Relaxed point defects in BiCa4I5 (C2/m)

Each is one defect in a periodic cell, named by the atoms that it adds and removes. Nearby atoms may have rearranged, and its site needn't be the most stable one. Unless it was free, the lattice is the bulk crystal's, which may come from another functional.

One interstitial H atom (Bi5Ca20HI25, charge +1), loosely relaxed in r2SCAN+rVV10:
51
Lattice="9.7965 -6.7867 -0.0835 2.1178 9.0489 -8.6698 7.6787 6.7867 8.5863" pbc="T T T"
I 8.266 4.564 -7.373
Ca 11.434 4.523 -6.542
I 14.49 4.542 -5.809
I 4.696 6.804 -5.71
I 10.843 2.259 -4.412
I 10.817 6.761 -4.364
I 7.162 -0.014 -3.062
I 7.169 4.491 -3.034
I 7.155 9.055 -3.038
Ca 10.225 -0.009 -2.299
Ca 10.202 4.462 -2.125
Ca 10.188 9.053 -2.144
I 13.406 4.496 -1.468
I 13.397 9.067 -1.465
I 3.599 2.272 -1.378
I 3.626 6.75 -1.403
Ca 16.53 9.06 -0.997
Ca 6.695 -2.244 -0.945
Ca 6.778 2.233 -0.916
Ca 6.793 6.774 -0.924
Ca 6.764 11.31 -0.9
Bi 9.762 -6.716 -0.091
H 9.749 -4.144 -0.083
Bi 9.775 -2.227 -0.089
Bi 9.776 2.11 -0.069
Bi 9.779 6.75 -0.077
Bi 9.768 11.358 -0.087
Ca 12.787 2.224 0.747
Ca 12.859 -2.247 0.769
Ca 2.984 0.004 0.841
Ca 12.772 6.776 0.751
Ca 12.76 11.321 0.758
I 15.93 6.804 1.233
I 6.134 -0.022 1.315
I 6.168 4.495 1.313
I 6.136 9.027 1.31
Ca 9.375 4.462 1.999
Ca 9.347 9.046 1.977
Ca 9.334 13.602 2.005
Ca 9.316 -0.01 2.163
I 12.385 -0.027 2.894
I 12.405 4.489 2.867
I 12.382 9.048 2.867
I 8.734 6.756 4.21
I 8.723 11.311 4.214
I 8.712 2.266 4.283
I 14.808 -2.247 5.561
I 14.858 2.282 5.556
Ca 17.92 2.231 6.263
Ca 8.054 4.554 6.46
I 11.259 4.547 7.19

One interstitial H atom (Bi5Ca20HI25, charge -1), loosely relaxed in r2SCAN+rVV10:
51
Lattice="9.7965 -6.7867 -0.0835 2.1178 9.0489 -8.6698 7.6787 6.7867 8.5863" pbc="T T T"
I 8.271 4.475 -7.347
Ca 11.453 4.517 -6.655
Ca 1.771 6.842 -6.579
I 4.809 6.91 -5.804
I 14.343 4.516 -5.573
I 10.764 2.246 -4.407
I 10.828 6.749 -4.369
I 7.208 9.075 -3.018
I 7.1 0.072 -2.855
I 7.075 4.44 -2.859
Ca 10.265 9.063 -2.177
Ca 10.178 0 -2.139
Ca 10.139 4.474 -2.137
I 3.526 2.268 -1.998
I 13.419 4.483 -1.456
I 13.486 9.077 -1.503
I 3.639 6.728 -1.39
Ca 16.672 9.046 -0.977
Ca 6.874 -2.3 -0.871
Ca 6.799 6.829 -0.894
Ca 6.81 11.329 -0.896
Ca 6.447 2.246 -0.505
Bi 9.891 -2.316 -0.086
Bi 9.815 6.809 -0.091
Bi 9.814 11.336 -0.087
Bi 0.09 0.036 -0.01
Bi 9.686 2.235 -0.033
H 4.491 2.249 0.721
Ca 12.727 2.186 0.726
Ca 12.81 6.79 0.687
Ca 12.813 11.399 0.701
Ca 3.2 0.367 0.768
Ca 3.191 4.143 0.751
I 15.937 2.317 1.222
I 15.965 6.806 1.214
I 6.263 -0.29 1.495
I 6.236 4.8 1.468
Ca 9.45 -0.081 2.029
Ca 9.4 4.536 2.009
Ca 9.389 9.075 2.013
I 12.491 -0.145 2.779
I 12.455 4.524 2.834
I 12.473 9.081 2.754
I 18.396 4.594 4.09
I 8.682 6.777 4.198
I 8.792 2.257 4.263
I 14.819 2.248 5.542
I 5.107 4.527 5.656
Ca 17.888 2.271 6.349
Ca 8.183 4.548 6.498
I 11.382 4.611 7.207

One interstitial H atom (Bi5Ca20HI25, atomic moments summing to 0.5 μB), relaxed in r2SCAN+rVV10:
51
Lattice="9.7965 -6.7867 -0.0835 2.1178 9.0489 -8.6698 7.6787 6.7867 8.5863" pbc="T T T"
I 8.261 4.543 -7.392
Ca 11.451 4.542 -6.698
I 14.486 4.532 -5.832
I 4.716 6.778 -5.71
I 10.837 2.287 -4.435
I 10.833 6.77 -4.399
I 7.153 0.022 -3.047
I 7.153 4.514 -3.028
I 7.148 9.053 -3.033
Ca 10.219 0.036 -2.248
Ca 10.203 4.507 -2.161
Ca 10.196 9.047 -2.17
Ca 10.215 -4.535 -2.143
I 13.431 -0.001 -1.484
I 13.42 4.512 -1.474
I 13.416 9.052 -1.473
I 3.606 2.268 -1.366
Ca 16.566 9.026 -0.993
Ca 6.767 -2.222 -0.92
Ca 6.786 2.258 -0.893
Ca 6.794 6.783 -0.906
Ca 6.781 11.306 -0.893
H 9.671 -4.434 -0.114
Bi 9.783 -2.109 -0.088
Bi 9.772 2.236 -0.073
Bi 9.777 6.776 -0.08
Bi 9.771 11.314 -0.087
Bi 9.773 15.721 -0.079
Ca 12.79 -2.225 0.749
Ca 12.762 2.251 0.738
Ca 12.761 6.779 0.738
Ca 12.755 11.314 0.735
Ca 2.971 -0.022 0.831
I 15.922 2.253 1.232
I 15.916 6.783 1.236
I 6.124 -0.001 1.325
I 6.136 4.521 1.318
Ca 9.356 4.512 2.016
Ca 9.342 9.046 2.003
Ca 9.341 0.013 2.09
Ca 9.333 13.544 2.05
I 12.405 0.008 2.892
I 12.406 4.51 2.868
I 12.392 9.049 2.857
I 18.511 4.502 4.171
I 8.717 6.794 4.245
I 8.714 2.263 4.263
I 14.816 -2.275 5.549
I 14.861 2.271 5.587
Ca 8.078 4.513 6.448
I 11.303 4.525 7.187
